CuGa3Sb2Se2 (P-4m2)

This crystal was derived from CuGa3As2Se2 (P-4m2; itself a constructed crystal) by replacing As by Sb.

The geometry is from r2SCAN (our DFT code, 500 eV cutoff) under symmetry constraints. Values from the hybrid HSE06 (our DFT code), PBEsol (our DFT code) and the machine-learned potential PET-OMat-S follow a separate relaxation.

Computing times, on virtual CPUs of a shared AMD EPYC server
Method | k-points | One run
r2SCAN (our DFT code) | 9×9×3 | 92 s on 1 CPU
PBEsol (our DFT code) | 9×9×3 | 53 s on 1 CPU
r2SCAN+D4 (VASP) | 9×9×3 | not given
HSE06 (our DFT code) | 9×9×3 | 66 s on 8 CPUs
r2SCAN0 (VASP) | 5×5×2 | not given
PET-OMat-S | n/a | under 1 s on 1 CPU
One run is the wall time to compute the 8-atom cell from scratch, at fixed geometry with those k-points, plus any analysis of its bands, orbitals and charges, which differs between methods. Semilocal runs correct the energies, forces and stresses of r2SCAN0 (VASP) for a coarse k-mesh, and a single run's time leaves them out.

Spin-orbit coupling is left out of the properties listed below, though the crystal holds Sb.

Property | r2SCAN | HSE06 | PBEsol | PET-OMat-S
Band gap (eV) | 0.00 | 0.34 | 0.00 | n/a
Formation energy (eV/atom) | −0.351 | −0.390 | −0.241 | −0.267
Volume per atom (Å³) | 25.32 | 25.54 | 24.96 | 26.24
Bulk modulus (GPa) | n/a | 58 | 59 | 50
Harmonic-mean electron mass (m_e) | n/a | 0.042 | n/a | n/a
Harmonic-mean hole mass (m_e) | n/a | 0.10 | n/a | n/a

It has no band gap in r2SCAN. r2SCAN0 typically makes a semiconductor's gap 0.7 eV too wide. The hybrid r2SCAN0 in the program VASP disagrees on the band gap, giving 1.23 eV.

At 0 K, r2SCAN finds no imaginary vibration at the zone centre.

The crystal is tetragonal (P-4m2). Its primitive cell in JSON:
{"lattice_angstrom": [[4.1875, 0.0, 0.0], [0.0, 4.1875, 0.0], [0.0, 0.0, 11.552]], "species": ["Cu", "Ga", "Ga", "Ga", "Sb", "Sb", "Se", "Se"], "fractional": [[0.0, 0.0, 0.0], [0.0, 0.0, 0.5], [0.5, 0.5, 0.2287], [0.5, 0.5, 0.7713], [0.0, 0.5, 0.3639], [0.5, 0.0, 0.6361], [0.0, 0.5, 0.8922], [0.5, 0.0, 0.1078]]}

Cu has 4 Se at 2.44 Å.